Relaxed crystal structures

CuBr (P4/nmm), relaxed in rev-vdW-DF2:
{"group": "P4/nmm", "origin": 2, "cell": {"a": 3.844, "c": 5.885}, "sites": [["Cu", "2a", 0.75, 0.25, 0], ["Br", "2c", 0.25, 0.25, 0.2773]]}

CuBr (F-43m), relaxed in rev-vdW-DF2:
{"group": "F-43m", "cell": {"a": 5.676}, "sites": [["Cu", "4a", 0, 0, 0], ["Br", "4c", 0.25, 0.25, 0.25]]}

CuBr2 (C2/m), relaxed in rev-vdW-DF2:
{"group": "C2/m", "cell": {"a": 7.246, "b": 3.494, "c": 6.755, "beta": 118.83}, "sites": [["Cu", "2a", 0, 0, 0], ["Br", "4i", 0.5016, 0, 0.2499]]}

CuBr (Fm-3m), relaxed in rev-vdW-DF2:
{"group": "Fm-3m", "cell": {"a": 5.359}, "sites": [["Cu", "4a", 0, 0, 0], ["Br", "4b", 0.5, 0.5, 0.5]]}

CuBr3 (P3121), relaxed in rev-vdW-DF2:
{"group": "P3_121", "cell": {"a": 6.8, "c": 8.27}, "sites": [["Cu", "3a", 0.189, 0, "1/3"], ["Br", "3b", 0.141, 0, "5/6"], ["Br", "6c", 0.4665, 1.1112, 0.5357]]}

CuBr3 (P-1), relaxed in rev-vdW-DF2:
{"group": "P-1", "cell": {"a": 10.845, "b": 5.957, "c": 4.09, "alpha": 64.58, "beta": 61.55, "gamma": 76.13}, "sites": [["Cu", "2i", 0.1739, 1.022, -0.0483], ["Br", "2i", -0.0418, 0.2637, 0.0334], ["Br", "2i", 0.2983, 0.2729, 0.0127], ["Br", "2i", 0.3655, 0.7472, -0.0399]]}

CuBr (I4/m), relaxed in rev-vdW-DF2:
{"group": "I4/m", "cell": {"a": 10.574, "c": 3.954}, "sites": [["Cu", "8h", 0.0872, 0.155, 0], ["Br", "8h", 0.2892, 0.081, 0]]}

CuBr (P6422), relaxed in rev-vdW-DF2:
{"group": "P6_422", "cell": {"a": 3.964, "c": 9.143}, "sites": [["Cu", "3c", 0.5, 0, 0], ["Br", "3d", 0.5, 0, 0.5]]}

CuBr2 (I-4), relaxed in rev-vdW-DF2:
{"group": "I-4", "cell": {"a": 6.95, "c": 7.214}, "sites": [["Cu", "2a", 0, 0, 0], ["Cu", "2c", 0, 0.5, 0.25], ["Br", "8g", 0.168, 0.2962, 0.035]]}

CuBr2 (C2/c), relaxed in rev-vdW-DF2:
{"group": "C2/c", "cell": {"a": 9.791, "b": 7.381, "c": 9.556, "beta": 92.16}, "sites": [["Cu", "4c", 0.25, 0.25, 0], ["Cu", "4e", 0, 0.0495, 0.25], ["Br", "8f", 0.0158, 0.2563, 0.0572], ["Br", "8f", 0.8087, 0.8453, 0.2339]]}

CuBr (P3121), relaxed in rev-vdW-DF2:
{"group": "P3_121", "cell": {"a": 6.289, "c": 3.889}, "sites": [["Cu", "3b", 0.5935, 0, "5/6"], ["Br", "3a", 0.3498, 0, "1/3"]]}

CuBr (R3m), relaxed in rev-vdW-DF2:
{"group": "R3m", "cell": {"a": 10.928, "c": 3.875}, "sites": [["Cu", "9b", 0.8631, 0.1369, 0.8333], ["Br", "9b", 0.1162, 0.8838, 0.0092]]}

CuBr (Fddd), relaxed in rev-vdW-DF2:
{"group": "Fddd", "origin": 1, "cell": {"a": 7.766, "b": 7.726, "c": 11.746}, "sites": [["Cu", "16g", 0, 0, 0.1083], ["Br", "16e", 0.2734, 0, 0]]}

CuBr (Fddd), relaxed in r2SCAN:
{"group": "Fddd", "origin": 1, "cell": {"a": 7.91, "b": 7.777, "c": 11.59}, "sites": [["Cu", "16g", 0, 0, 0.1095], ["Br", "16e", 0.2657, 0, 0]]}
